Relaxed structures: Cmcm V2B3(111) on P21/c ZrO2(110)

2 cells of V2B3(111) on 2 of ZrO2(110), with [10-1] along [1-11]; the film is strained by +1.4% and −2.3% in the plane and +0.4% along its normal. The learned potential PET-MAD placed the film on the substrate, for up to three pairs of terminations. DFT then relaxed up to 6 Å on each side of the interface, with the rest of the substrate held and the rest of the film rigid, and the same atoms of each slab alone.

The interface (60 B, 80 O, 40 V and 40 Zr atoms), relaxed in r2SCAN+rVV10:
220
Lattice="4.4875 7.2795 0 -6.1488 7.2795 0 0 0 43.2" pbc="T T F"
O -2.538 4.173 7.423
O -3.368 11.453 7.423
O 0.261 4.269 7.478
O -0.569 11.549 7.478
O -2.236 7.166 7.553
O 3.083 7.166 7.553
Zr 1.434 2.585 7.796
O -4.844 7.774 7.759
O 0.474 7.774 7.759
Zr 0.604 9.865 7.796
Zr -3.781 5.926 7.923
Zr 1.537 5.926 7.923
O -0.243 2.266 8.918
O -1.073 9.546 8.918
Zr -1.214 4.085 9.05
Zr -2.045 11.365 9.05
Zr -1.21 7.501 9.204
Zr 4.108 7.501 9.204
O -3.714 9.987 9.447
O 1.604 9.987 9.447
O 0.057 5.817 9.514
O -0.774 13.097 9.514
O -2.624 5.721 9.629
O 2.694 5.721 9.629
O -2.41 7.93 10.977
O 2.908 7.93 10.977
O -1.221 3.644 11.148
O -5.063 8.019 11.058
O 0.255 8.019 11.058
O -2.052 10.924 11.148
Zr -3.875 6.253 11.289
Zr 1.443 6.253 11.289
Zr -3.778 9.68 11.492
Zr 1.54 9.68 11.492
O 1.437 4.216 11.732
O 0.607 11.495 11.732
O -0.305 5.966 12.461
O -1.136 13.246 12.461
Zr -0.359 0.512 12.77
Zr -1.19 7.791 12.77
Zr -0.304 3.964 12.962
Zr -1.135 11.244 12.962
O -2.964 6.591 13.069
O 2.354 6.591 13.069
O -1.732 2.24 13.23
O 0.927 2.185 13.177
O -2.562 9.519 13.23
O 0.097 9.465 13.177
O -1.591 4.419 14.623
O -2.422 11.699 14.623
O 1.068 4.474 14.677
O 0.237 11.753 14.677
O -1.189 7.347 14.785
O 4.129 7.347 14.785
Zr -3.849 9.974 14.891
Zr 1.469 9.974 14.891
Zr -2.963 6.147 15.084
Zr 2.355 6.147 15.084
O -3.848 7.972 15.393
O 1.47 7.972 15.393
O 0.525 2.43 16.099
O -0.305 9.709 16.099
Zr -0.359 4.255 16.408
Zr -1.19 11.535 16.408
Zr -5.623 7.707 16.601
Zr -0.304 7.707 16.601
O -2.134 3.055 16.707
O -2.964 10.335 16.707
O -4.391 5.928 16.815
O 0.927 5.928 16.815
O -1.732 5.983 16.868
O 3.587 5.983 16.868
O -4.25 8.217 18.315
O -1.591 8.162 18.262
O 1.068 8.217 18.315
O 3.727 8.162 18.262
O -0.358 3.811 18.423
O -1.189 11.09 18.423
Zr -3.018 6.438 18.529
Zr 2.3 6.438 18.529
Zr -2.133 2.611 18.722
Zr -2.964 9.89 18.722
O -3.017 4.436 19.031
O 2.301 4.436 19.031
O -4.788 6.166 19.754
O 0.547 6.183 19.777
Zr -0.37 8.01 20.009
Zr -5.673 7.997 20.066
Zr 0.568 4.156 20.236
Zr -0.306 11.443 20.235
O -2.124 6.764 20.336
O 3.21 6.785 20.336
O -0.884 2.485 20.506
O -4.364 9.641 20.46
O -1.747 9.725 20.495
O 0.95 9.684 20.498
O -0.706 4.641 21.899
O 1.957 4.554 21.93
O -3.447 4.657 21.926
O -1.629 11.817 21.938
O -0.502 7.763 22.002
O -5.656 7.633 22.076
Zr -2.129 3.012 22.186
Zr -3.024 10.09 22.227
Zr -2.147 6.357 22.368
Zr 3.267 6.357 22.369
O 2.426 8.31 22.628
O -3.157 8.073 22.688
O 1.356 2.615 23.517
Zr 0.661 7.899 23.647
Zr 0.552 4.505 23.666
O 0.82 10.037 23.717
Zr -0.465 11.709 23.684
O 1.744 6.175 23.765
O -0.799 6.344 23.978
Zr -4.771 7.804 23.983
O -1.856 10.082 24.018
O -1.649 13.493 24.027
O -1.401 3.793 24.127
O -3.584 5.981 24.068
B -1.487 4.316 25.501
V -1.046 6.565 25.841
V -1.422 9.318 25.829
V 1.183 10.163 25.792
B 0.539 8.164 25.927
V -3.444 5.576 26.028
B -2.936 7.79 26.13
B -0.601 11.424 26.167
B 0.223 2.203 26.45
B 2.437 5.857 26.51
B -1.246 2.963 26.625
B 0.982 6.649 26.603
V 0.56 4.425 26.748
V 2.774 8.046 26.716
B -4.237 7.212 27.114
B -1.969 10.88 27.136
B 0.447 0.759 27.269
B 2.702 4.41 27.27
V -3.857 9.457 27.361
V -1.611 13.093 27.363
V -1.911 4.68 27.881
B -0.242 6.185 27.865
B 2.012 9.821 27.851
V 0.293 8.338 27.976
V -2.196 7.302 28.118
V 0.07 10.928 28.112
B -3.871 5.83 28.183
B -1.639 9.472 28.158
B 1.582 3.928 28.591
B 3.808 7.557 28.571
V -0.301 2.504 28.693
V 1.931 6.155 28.732
B 0.098 4.762 28.806
B 2.334 8.4 28.806
B -2.858 8.966 29.326
B -0.615 12.599 29.324
V -4.71 7.569 29.424
V -2.459 11.208 29.423
B -4.324 9.807 29.528
B -2.081 13.447 29.527
B -1.14 4.28 29.949
B 1.113 7.921 29.975
V 1.678 10.068 30.045
V -0.573 6.423 30.059
V -3.086 5.394 30.224
V -0.847 9.037 30.227
B -2.516 7.552 30.293
B -0.269 11.191 30.297
B 0.668 2.006 30.702
B 2.912 5.646 30.702
V 1.064 4.244 30.805
V 3.307 7.884 30.805
B -0.793 2.856 30.904
B 1.451 6.496 30.904
B -3.742 7.065 31.45
B -1.498 10.705 31.45
V -3.361 9.309 31.542
V -1.117 12.948 31.542
B -5.201 7.912 31.647
B -2.957 11.552 31.647
V -1.448 4.527 32.148
B 0.228 6.022 32.062
V 0.796 8.166 32.148
B 2.472 9.662 32.062
V -1.72 7.139 32.334
V 0.523 10.779 32.334
B -3.401 5.652 32.406
B -1.157 9.292 32.406
B 2.026 3.758 32.801
B 4.269 7.398 32.801
V 0.185 2.361 32.879
V 2.429 6.001 32.879
B 0.559 4.607 33.015
B 2.803 8.247 33.015
V -4.247 7.418 33.61
B -2.393 8.787 33.556
V -2.004 11.058 33.61
B -0.149 12.426 33.556
B -3.868 9.645 33.759
B -1.624 13.285 33.759
V -0.056 6.3 34.197
V 2.188 9.939 34.197
B -0.644 4.165 34.283
B 1.6 7.805 34.283
V -2.621 5.278 34.389
V -0.377 8.918 34.389
B -2.004 7.388 34.637
B 0.24 11.028 34.637
V 1.61 4.137 34.9
V 3.853 7.777 34.9
B 1.119 1.927 35.129
B -0.348 2.713 35.084
B 3.363 5.567 35.129
B 1.896 6.353 35.084
B -3.318 6.898 35.631
V -2.875 9.213 35.597
B -1.075 10.537 35.631
V -0.631 12.853 35.597
B -4.727 7.716 35.845
B -2.484 11.355 35.845

The strained slab of Cmcm V2B3(111) alone (60 B and 40 V atoms), relaxed in r2SCAN+rVV10:
100
Lattice="4.4875 7.2795 0 -6.1488 7.2795 0 0 0 24" pbc="T T F"
B -1.556 4.557 6.952
B 0.688 8.197 6.952
V -0.982 6.635 7.101
V 1.262 10.275 7.101
V -3.443 5.573 7.273
B -2.829 7.765 7.281
V -1.199 9.213 7.273
B -0.585 11.405 7.281
B 0.326 2.281 7.701
B -1.143 3.051 7.659
B 2.57 5.921 7.701
B 1.101 6.691 7.66
V 0.628 4.483 7.881
V 2.871 8.123 7.881
B -4.149 7.271 8.299
B -1.905 10.911 8.299
B -5.602 8.105 8.469
B -3.358 11.745 8.469
V -3.754 9.497 8.555
V -1.51 13.137 8.555
B -0.124 6.244 9.041
B 2.12 9.884 9.041
V -1.833 4.747 9.132
V 0.41 8.386 9.132
V -2.094 7.338 9.316
V 0.149 10.978 9.316
B -3.791 5.882 9.382
B -1.548 9.522 9.382
B 1.657 3.981 9.754
B 3.901 7.62 9.754
V -0.216 2.572 9.905
V 2.028 6.212 9.905
B 0.189 4.821 9.991
B 2.433 8.46 9.991
B -2.776 9.015 10.526
B -0.532 12.655 10.526
V -4.625 7.624 10.62
V -2.381 11.264 10.62
B -4.238 9.867 10.714
B -1.994 13.506 10.714
B -1.038 4.343 11.16
V -0.479 6.485 11.235
B 1.206 7.983 11.16
V 1.765 10.125 11.235
V -2.995 5.45 11.416
V -0.752 9.09 11.416
B -2.426 7.606 11.492
B -0.182 11.246 11.492
B 0.758 2.067 11.894
B 3.002 5.707 11.894
V 1.153 4.305 11.997
V 3.397 7.945 11.997
B -0.704 2.917 12.096
B 1.54 6.556 12.096
B -3.653 7.126 12.641
B -1.409 10.765 12.641
V -3.272 9.369 12.733
V -1.028 13.009 12.733
B -5.112 7.972 12.839
B -2.868 11.612 12.839
B -1.927 2.442 13.253
V -1.358 4.587 13.339
B 0.317 6.082 13.253
V 0.886 8.227 13.339
V -1.631 7.199 13.525
V 0.613 10.839 13.525
B -3.312 5.713 13.597
B -1.068 9.353 13.597
B -0.129 0.179 13.992
B 2.115 3.819 13.992
V 0.274 2.421 14.071
V 2.518 6.061 14.071
B 0.649 4.668 14.206
B 2.892 8.308 14.206
B -2.304 8.847 14.747
B -0.06 12.487 14.747
V -4.158 7.478 14.802
V -1.914 11.118 14.802
B -3.779 9.706 14.95
B -1.535 13.346 14.95
V -2.211 2.72 15.388
V 0.033 6.36 15.388
B -0.555 4.226 15.474
B 1.689 7.865 15.474
V -2.532 5.339 15.581
V -0.288 8.978 15.581
B -1.914 7.449 15.829
B 0.33 11.089 15.829
V 1.699 4.197 16.091
V 3.943 7.837 16.091
B 1.209 1.988 16.32
B -0.259 2.774 16.276
B 3.452 5.627 16.32
B 1.985 6.414 16.276
B -3.229 6.958 16.823
V -2.785 9.274 16.788
B -0.985 10.598 16.823
V -0.542 12.914 16.788
B -4.638 7.776 17.036
B -2.394 11.416 17.036

The interface (60 B, 80 O, 40 V and 40 Zr atoms), relaxed in r2SCAN+rVV10:
220
Lattice="4.4875 7.2795 0 -6.1488 7.2795 0 0 0 43.2" pbc="T T F"
O -2.538 4.173 7.497
O -3.368 11.453 7.497
O 0.261 4.269 7.552
O -2.236 7.166 7.627
O 3.083 7.166 7.627
O -0.569 11.549 7.552
O -4.844 7.774 7.833
O 0.474 7.774 7.833
Zr 1.434 2.585 7.871
Zr 0.604 9.865 7.871
Zr -3.781 5.926 7.998
Zr 1.537 5.926 7.998
O -0.243 2.266 8.992
O -1.073 9.546 8.992
Zr -1.214 4.085 9.124
Zr -2.045 11.365 9.124
Zr -1.21 7.501 9.278
Zr 4.108 7.501 9.278
O -3.714 9.987 9.521
O 1.604 9.987 9.521
O 0.057 5.817 9.588
O -0.774 13.097 9.588
O -2.624 5.721 9.704
O 2.694 5.721 9.704
O -2.41 7.93 11.052
O 2.908 7.93 11.052
O -5.063 8.019 11.133
O 0.255 8.019 11.133
O -1.221 3.644 11.222
O -2.052 10.924 11.222
Zr -3.875 6.253 11.363
Zr 1.443 6.253 11.363
Zr -3.778 9.68 11.567
Zr 1.54 9.68 11.567
O 1.437 4.216 11.806
O 0.607 11.495 11.806
O -0.305 5.966 12.535
O -1.136 13.246 12.535
Zr -0.359 0.512 12.844
Zr -1.19 7.791 12.844
Zr -0.304 3.964 13.037
Zr -1.135 11.244 13.037
O -2.964 6.591 13.143
O 2.354 6.591 13.143
O -1.732 2.24 13.304
O 0.927 2.185 13.251
O -2.562 9.519 13.304
O 0.097 9.465 13.251
O -1.591 4.419 14.698
O -2.422 11.699 14.698
O 1.068 4.474 14.751
O 0.237 11.753 14.751
O -1.189 7.347 14.859
O 4.129 7.347 14.859
Zr -3.849 9.974 14.966
Zr 1.469 9.974 14.966
Zr -2.963 6.147 15.158
Zr 2.355 6.147 15.158
O -3.848 7.972 15.467
O 1.47 7.972 15.467
O 0.525 2.43 16.173
O -0.305 9.709 16.173
Zr -0.359 4.255 16.482
Zr -1.19 11.535 16.482
Zr -5.623 7.707 16.675
Zr -0.304 7.707 16.675
O -2.134 3.055 16.781
O -2.964 10.335 16.781
O -4.391 5.928 16.89
O 0.927 5.928 16.89
O -1.732 5.983 16.943
O 3.587 5.983 16.943
O -1.591 8.162 18.336
O 3.727 8.162 18.336
O -4.25 8.217 18.389
O 1.068 8.217 18.389
O -0.358 3.811 18.497
O -1.189 11.09 18.497
Zr -3.018 6.438 18.604
Zr 2.3 6.438 18.604
Zr -2.133 2.611 18.796
Zr -2.964 9.89 18.796
O -3.017 4.436 19.105
O 2.301 4.436 19.105
O -4.807 6.165 19.829
O 0.496 6.172 19.785
Zr -5.685 7.998 20.106
Zr -0.361 8.012 20.084
Zr 0.549 4.167 20.296
O -2.187 6.841 20.41
O 3.16 6.808 20.448
Zr -0.278 11.448 20.361
O -4.36 9.661 20.533
O -0.898 2.471 20.596
O 0.942 9.628 20.55
O -1.724 9.786 20.602
O -3.299 4.536 21.883
O 1.936 4.698 21.938
O -0.695 4.609 21.99
O -5.697 7.599 22.099
O -0.422 7.578 22.069
O -1.543 11.909 22.14
Zr -2.133 2.936 22.281
Zr -3.014 10.255 22.25
Zr -2.195 6.313 22.391
Zr 3.244 6.393 22.498
O 2.278 8.243 22.757
O -2.888 8.294 22.838
O 1.254 2.656 23.306
Zr 0.534 4.503 23.683
O -3.746 6.095 23.718
Zr 0.518 7.791 23.792
Zr -4.69 7.963 23.835
O 1.725 6.134 23.933
O 0.51 9.935 23.911
O -0.917 6.092 24.08
Zr -0.595 11.835 24.135
O -1.269 3.401 24.217
O -2.593 10.924 24.29
O -1.636 13.84 24.405
B -1.674 3.738 25.567
B -3.131 4.565 25.943
B -0.959 8.262 25.943
V -1.321 6.096 25.991
V 0.857 9.732 26.033
B 0.449 7.421 26.173
V -3.037 10.821 26.168
B -4.862 9.156 26.328
V -5.491 7.068 26.473
B -2.649 12.842 26.515
B -3.476 6.03 26.702
V -2.937 8.158 26.786
B -1.239 9.687 26.753
B -0.496 4.257 26.856
V -0.646 11.809 26.894
B 1.792 7.95 26.969
B 0.999 3.417 27.078
V -0.898 2.041 27.267
V 1.341 5.679 27.268
B 3.177 7.051 27.259
B -2.267 6.479 27.965
B -0.013 10.114 27.994
V -2.653 4.247 28.097
B -0.802 5.584 28.068
V -0.423 7.888 28.069
B 1.465 9.271 28.114
B 2.158 3.883 28.428
B -0.092 0.246 28.496
V -4.539 9.028 28.55
V -2.294 12.656 28.631
V -4.263 6.419 28.825
V -2.034 10.054 28.823
B -2.589 7.901 28.908
B -0.334 11.53 28.944
B 0.376 6.151 29.232
B -1.859 2.523 29.258
V -0.011 3.916 29.312
B -0.402 1.676 29.431
B 1.829 5.294 29.43
V 2.227 7.558 29.357
B -3.588 4.747 30.063
V -1.741 6.137 30.139
B -1.357 8.386 30.062
B -2.137 3.89 30.248
B 0.102 7.522 30.245
V 0.489 9.765 30.16
B 0.824 2.157 30.615
B 3.052 5.787 30.633
V -5.897 7.294 30.714
V -3.658 10.923 30.702
V -3.371 8.305 30.914
V -1.127 11.945 30.914
B -3.945 6.161 30.992
B -1.702 9.801 30.992
B -0.977 4.421 31.382
B 1.266 8.061 31.382
V -1.372 2.185 31.475
V 0.872 5.824 31.475
B 0.483 3.574 31.581
B 2.727 7.213 31.581
V -3.106 4.401 32.248
B -2.715 6.638 32.151
V -0.863 8.04 32.248
B -0.471 10.277 32.151
B -1.258 5.794 32.349
B 0.985 9.434 32.349
B 1.71 4.054 32.743
B 3.954 7.694 32.743
V 1.148 1.906 32.834
V 3.392 5.546 32.834
V -4.737 6.562 32.997
V -2.494 10.202 32.997
B -3.034 8.055 33.094
B -0.791 11.695 33.094
V -0.487 4.073 33.544
B -0.089 6.344 33.486
V 1.757 7.713 33.544
B 2.155 9.984 33.486
B -0.864 1.837 33.682
B 1.38 5.477 33.682
V -2.224 6.262 34.303
V 0.02 9.902 34.303
B -4.098 4.893 34.378
B -1.854 8.532 34.378
B -2.652 4.048 34.596
B -0.408 7.688 34.596
V 2.008 3.782 34.88
V 4.252 7.422 34.88
B 0.341 2.289 34.98
B 2.585 5.928 34.98
V -3.88 8.427 35.023
V -1.636 12.066 35.023
B -4.479 6.362 35.167
B -2.236 10.002 35.167
V -1.851 2.28 35.527
V 0.393 5.919 35.527
B -1.4 4.606 35.581
B 0.843 8.246 35.581
B 0 3.762 35.765
B 2.244 7.401 35.765

The strained slab of Cmcm V2B3(111) alone (60 B and 40 V atoms), relaxed in r2SCAN+rVV10:
100
Lattice="4.4875 7.2795 0 -6.1488 7.2795 0 0 0 23.04" pbc="T T F"
B -3.169 4.539 6.544
B -0.925 8.179 6.544
B -1.776 3.689 6.715
B 0.468 7.328 6.715
V -1.333 6.003 6.79
V 0.91 9.642 6.79
B -4.838 9.213 7.152
B -2.595 12.852 7.152
B -3.522 6.014 7.297
V -5.432 7.15 7.29
B -1.278 9.654 7.297
V -3.189 10.79 7.29
V -2.936 8.146 7.444
V -0.692 11.786 7.444
B -0.502 4.239 7.671
B 1.742 7.878 7.671
B 0.937 3.406 7.932
B 3.18 7.046 7.932
V -0.938 2.028 7.989
V 1.306 5.668 7.989
B -2.302 6.465 8.638
B -0.058 10.105 8.638
V -2.683 4.224 8.769
B -0.833 5.587 8.822
V -0.439 7.864 8.769
B 1.41 9.227 8.822
B -0.129 0.243 9.23
B 2.115 3.883 9.23
V -4.569 9.019 9.33
V -2.326 12.659 9.33
V -4.304 6.406 9.492
V -2.06 10.046 9.492
B -2.619 7.89 9.592
B -0.375 11.53 9.592
B -1.899 2.509 9.961
B 0.345 6.149 9.961
V -0.05 3.903 10.067
V 2.193 7.543 10.067
B -0.441 1.665 10.168
B 1.803 5.304 10.168
B -3.636 4.733 10.755
V -1.783 6.126 10.837
B -1.393 8.373 10.755
V 0.46 9.766 10.837
B -2.18 3.881 10.945
B 0.064 7.521 10.945
B 0.787 2.142 11.347
B 3.03 5.782 11.347
V -5.927 7.279 11.425
V -3.683 10.919 11.425
V -3.408 8.296 11.617
V -1.164 11.936 11.617
B -3.982 6.152 11.695
B -1.738 9.791 11.695
B -1.014 4.412 12.084
B 1.23 8.052 12.084
V -1.409 2.176 12.177
V 0.835 5.815 12.177
B 0.446 3.564 12.284
B 2.69 7.204 12.284
B -2.752 6.628 12.854
B -0.508 10.268 12.854
V -3.143 4.391 12.95
V -0.899 8.031 12.95
B -1.295 5.785 13.052
B 0.949 9.425 13.052
B 1.673 4.045 13.446
B 3.917 7.685 13.446
V 1.112 1.897 13.536
V 3.356 5.537 13.536
V -4.774 6.553 13.7
V -2.53 10.193 13.7
B -3.071 8.046 13.797
B -0.827 11.685 13.797
V -0.524 4.064 14.246
B -0.126 6.335 14.189
V 1.72 7.704 14.246
B 2.118 9.975 14.189
B -0.901 1.828 14.384
B 1.343 5.468 14.384
V -2.26 6.253 15.006
V -0.016 9.893 15.006
B -1.891 8.523 15.081
B 0.353 12.163 15.081
B -2.688 4.039 15.299
B -0.445 7.679 15.299
V 1.972 3.773 15.583
V 4.215 7.413 15.583
B 0.304 2.28 15.682
B 2.548 5.919 15.682
V -3.917 8.417 15.726
V -1.673 12.057 15.726
B -4.516 6.353 15.87
B -2.272 9.992 15.87
V -1.887 2.27 16.23
V 0.356 5.91 16.23
B -1.437 4.597 16.284
B 0.807 8.237 16.284
B -0.037 3.752 16.468
B 2.207 7.392 16.468

The interface (60 B, 80 O, 40 V and 40 Zr atoms), relaxed in r2SCAN+rVV10:
220
Lattice="4.4875 7.2795 0 -6.1488 7.2795 0 0 0 43.2" pbc="T T F"
O -2.538 4.173 7.511
O -3.368 11.453 7.511
O 0.261 4.269 7.566
O -2.236 7.166 7.641
O 3.083 7.166 7.641
O -0.569 11.549 7.566
O -4.844 7.774 7.847
O 0.474 7.774 7.847
Zr 1.434 2.585 7.884
Zr 0.604 9.865 7.884
Zr -3.781 5.926 8.011
Zr 1.537 5.926 8.011
O -0.243 2.266 9.006
O -1.073 9.546 9.006
Zr -1.214 4.085 9.138
Zr -2.045 11.365 9.138
Zr -1.21 7.501 9.292
Zr 4.108 7.501 9.292
O -3.714 9.987 9.535
O 1.604 9.987 9.535
O 0.057 5.817 9.602
O -0.774 13.097 9.602
O -2.624 5.721 9.717
O 2.694 5.721 9.717
O -2.41 7.93 11.065
O 2.908 7.93 11.065
O -5.063 8.019 11.146
O 0.255 8.019 11.146
O -1.221 3.644 11.236
O -2.052 10.924 11.236
Zr -3.875 6.253 11.377
Zr 1.443 6.253 11.377
Zr -3.778 9.68 11.58
Zr 1.54 9.68 11.58
O 1.437 4.216 11.82
O 0.607 11.495 11.82
O -0.305 5.966 12.549
O -1.136 13.246 12.549
Zr -0.359 0.512 12.858
Zr -1.19 7.791 12.858
Zr -0.304 3.964 13.05
Zr -1.135 11.244 13.05
O -2.964 6.591 13.157
O 2.354 6.591 13.157
O -1.732 2.24 13.318
O 0.927 2.185 13.265
O -2.562 9.519 13.318
O 0.097 9.465 13.265
O -1.591 4.419 14.711
O -2.422 11.699 14.711
O 1.068 4.474 14.764
O 0.237 11.753 14.764
O -1.189 7.347 14.873
O 4.129 7.347 14.873
Zr -3.849 9.974 14.979
Zr 1.469 9.974 14.979
Zr -2.963 6.147 15.172
Zr 2.355 6.147 15.172
O -3.848 7.972 15.481
O 1.47 7.972 15.481
O 0.525 2.43 16.187
O -0.305 9.709 16.187
Zr -0.359 4.255 16.496
Zr -1.19 11.535 16.496
Zr -5.623 7.707 16.689
Zr -0.304 7.707 16.689
O -2.134 3.055 16.795
O -2.964 10.335 16.795
O -4.391 5.928 16.903
O 0.927 5.928 16.903
O -1.732 5.983 16.956
O 3.587 5.983 16.956
O -1.591 8.162 18.35
O 3.727 8.162 18.35
O -4.25 8.217 18.403
O 1.068 8.217 18.403
O -0.358 3.811 18.511
O -1.189 11.09 18.511
Zr -3.018 6.438 18.617
Zr 2.3 6.438 18.617
Zr -2.133 2.611 18.81
Zr -2.964 9.89 18.81
O -3.017 4.436 19.119
O 2.301 4.436 19.119
O -4.782 6.168 19.836
O 0.533 6.174 19.853
Zr -5.661 8.024 20.077
Zr -0.376 7.983 20.161
Zr 0.543 4.146 20.302
Zr -0.273 11.447 20.338
O 3.2 6.79 20.394
O -2.136 6.785 20.451
O -4.37 9.664 20.517
O -0.903 2.424 20.598
O 0.937 9.655 20.561
O -1.712 9.777 20.606
O 1.925 4.671 21.943
O -0.81 4.584 21.959
O -3.4 4.556 22.13
O -5.719 7.6 22.062
O -1.517 11.943 22.078
O -0.404 7.644 22.189
Zr -2.184 2.817 22.324
Zr -2.905 10.241 22.335
Zr 3.156 6.352 22.376
Zr -2.144 6.342 22.531
O 2.144 8.077 22.714
O -2.948 8.225 22.752
O 1.499 2.677 23.366
Zr 0.404 4.395 23.615
Zr -4.745 7.938 23.753
O 0.616 9.889 23.784
Zr -0.346 11.678 23.872
O -0.976 2.82 23.997
O 1.711 5.982 24.041
O -3.721 6.189 24.046
Zr 0.518 7.773 24.017
O -0.871 6.169 24.14
O -2.083 10.671 24.23
O -1.844 13.764 24.156
B 3.899 6.984 25.462
B 1.603 3.46 25.806
V -0.333 2.103 25.855
V 2.012 5.632 25.93
B 2.507 7.905 25.926
B 0.22 4.272 26.072
B -2.781 8.416 26.434
B -4.261 9.2 26.359
V -2.469 10.662 26.472
B -0.541 12.096 26.497
B -2.003 12.93 26.581
V -4.686 7.034 26.683
B 1.112 7.442 26.828
B -1.147 3.814 26.966
V -0.494 5.935 27.136
V 1.751 9.526 27.163
B -0.212 10.616 27.236
B -2.479 7.002 27.288
V -3.062 4.864 27.38
V -0.813 8.505 27.369
B 0.731 1.511 27.752
B 2.987 5.155 27.806
V 3.369 7.395 27.941
B -0.727 2.38 28
V 1.134 3.757 27.951
B 1.514 6.028 28.003
B -1.449 10.19 28.507
B -3.683 6.553 28.556
V -1.073 12.425 28.647
V -3.317 8.789 28.65
B -2.905 11.029 28.738
B -5.15 7.415 28.761
V -1.406 4.021 29.234
B 0.286 5.512 29.15
V 0.839 7.662 29.207
B 2.533 9.151 29.158
V -1.682 6.633 29.415
V 0.558 10.274 29.409
B -3.364 5.141 29.508
B -1.124 8.786 29.494
B -4.062 10.523 29.921
B -1.822 14.166 29.919
V 0.246 1.858 30.005
V 2.482 5.482 30.004
B 0.625 4.097 30.114
B 2.867 7.733 30.103
B -2.339 8.296 30.658
B -0.099 11.934 30.666
V -4.197 6.903 30.766
V -1.953 10.543 30.766
B -3.802 9.14 30.867
B -1.558 12.78 30.867
B -0.616 3.608 31.258
V -0.044 5.755 31.336
B 1.627 7.247 31.258
V 2.2 9.395 31.336
V -2.564 4.733 31.525
V -0.32 8.373 31.525
B -1.995 6.876 31.604
B 0.249 10.516 31.604
B -4.959 8.624 32.023
B -2.716 12.264 32.023
V 1.585 3.583 32.114
V 3.828 7.223 32.114
B -0.267 2.196 32.214
B 1.977 5.835 32.214
B -3.232 6.399 32.763
V -2.839 8.645 32.838
B -0.988 10.039 32.763
V -0.595 12.285 32.838
B -4.7 7.238 32.981
B -2.456 10.878 32.981
V -0.945 3.867 33.423
B 0.753 5.331 33.359
V 1.299 7.507 33.423
B 2.997 8.971 33.359
V -1.203 6.475 33.615
V 1.04 10.115 33.615
B -2.916 4.98 33.713
B -0.672 8.62 33.713
V 0.723 1.717 34.168
V 2.966 5.357 34.168
B -3.577 10.391 34.267
B -1.333 14.031 34.267
B 1.106 3.938 34.423
B 3.35 7.577 34.423
V -3.668 6.764 34.861
V -1.424 10.403 34.861
B -1.907 8.168 35.08
B -3.374 8.943 35.054
B 0.337 11.808 35.08
B -1.131 12.583 35.054
B -0.197 3.46 35.455
V 0.403 5.646 35.451
B 2.047 7.099 35.455
V 2.646 9.286 35.451
V -2.067 4.583 35.635
V 0.177 8.223 35.635
B -1.496 6.667 35.795
B 0.748 10.307 35.795

The strained slab of Cmcm V2B3(111) alone (60 B and 40 V atoms), relaxed in r2SCAN+rVV10:
100
Lattice="4.4875 7.2795 0 -6.1488 7.2795 0 0 0 24" pbc="T T F"
B 1.621 3.429 6.933
B 3.864 7.068 6.933
B 0.222 4.253 7.142
B 2.465 7.893 7.142
V -0.193 1.964 7.195
V 2.051 5.604 7.195
B -4.196 9.208 7.586
B -1.952 12.848 7.586
B -2.746 8.421 7.71
B -0.502 12.06 7.71
V -4.698 7.018 7.881
V -2.454 10.658 7.881
B -1.103 3.767 8.114
B 1.14 7.407 8.114
V -0.453 5.871 8.41
V 1.791 9.51 8.41
B -2.434 6.968 8.489
B -0.19 10.607 8.489
V -3.021 4.841 8.598
V -0.778 8.48 8.598
B 0.79 1.497 9.018
B 3.034 5.137 9.018
B -0.69 2.357 9.233
V 1.165 3.728 9.169
B 1.554 5.996 9.233
V 3.409 7.368 9.169
B -3.643 6.525 9.773
B -1.399 10.165 9.773
V -3.267 8.764 9.911
V -1.023 12.404 9.911
B -5.109 7.376 9.986
B -2.865 11.016 9.986
B 0.333 5.485 10.396
B 2.576 9.124 10.396
V -1.363 3.995 10.469
V 0.881 7.635 10.469
B -3.322 5.12 10.743
V -1.639 6.606 10.651
B -1.078 8.76 10.743
V 0.605 10.246 10.651
V 0.281 1.824 11.239
V 2.524 5.463 11.239
B -4.024 10.499 11.156
B -1.781 14.139 11.156
B 0.665 4.07 11.351
B 2.909 7.71 11.351
B -2.299 8.271 11.905
B -0.055 11.911 11.905
V -4.154 6.878 12.008
V -1.911 10.518 12.008
B -3.76 9.115 12.109
B -1.516 12.755 12.109
B -0.574 3.583 12.5
B 1.67 7.223 12.5
V -0.002 5.73 12.578
V 2.242 9.37 12.578
V -2.522 4.708 12.767
B -1.952 6.851 12.846
V -0.278 8.348 12.767
B 0.291 10.491 12.846
B -4.917 8.599 13.265
B -2.673 12.239 13.265
V 1.627 3.558 13.356
V 3.871 7.198 13.356
B -0.225 2.171 13.456
B 2.019 5.811 13.456
B -3.189 6.374 14.005
B -0.946 10.014 14.005
V -2.796 8.62 14.08
V -0.553 12.26 14.08
B -4.658 7.213 14.223
B -2.414 10.853 14.223
B 0.795 5.306 14.601
B 3.039 8.946 14.601
V -0.902 3.842 14.665
V 1.341 7.482 14.665
V -1.161 6.45 14.857
V 1.083 10.09 14.857
B -2.874 4.955 14.955
B -0.63 8.595 14.955
V 0.765 1.692 15.41
V 3.009 5.332 15.41
B -3.534 10.366 15.509
B -1.29 14.006 15.509
B 1.148 3.913 15.665
B 3.392 7.552 15.665
V -3.626 6.739 16.103
V -1.382 10.379 16.103
B -1.865 8.143 16.322
B -3.332 8.918 16.296
B 0.379 11.783 16.322
B -1.088 12.558 16.296
B -0.155 3.435 16.697
V 0.445 5.622 16.693
B 2.089 7.075 16.697
V 2.689 9.261 16.693
V -2.024 4.558 16.877
V 0.219 8.198 16.877
B -1.453 6.642 17.037
B 0.79 10.282 17.037
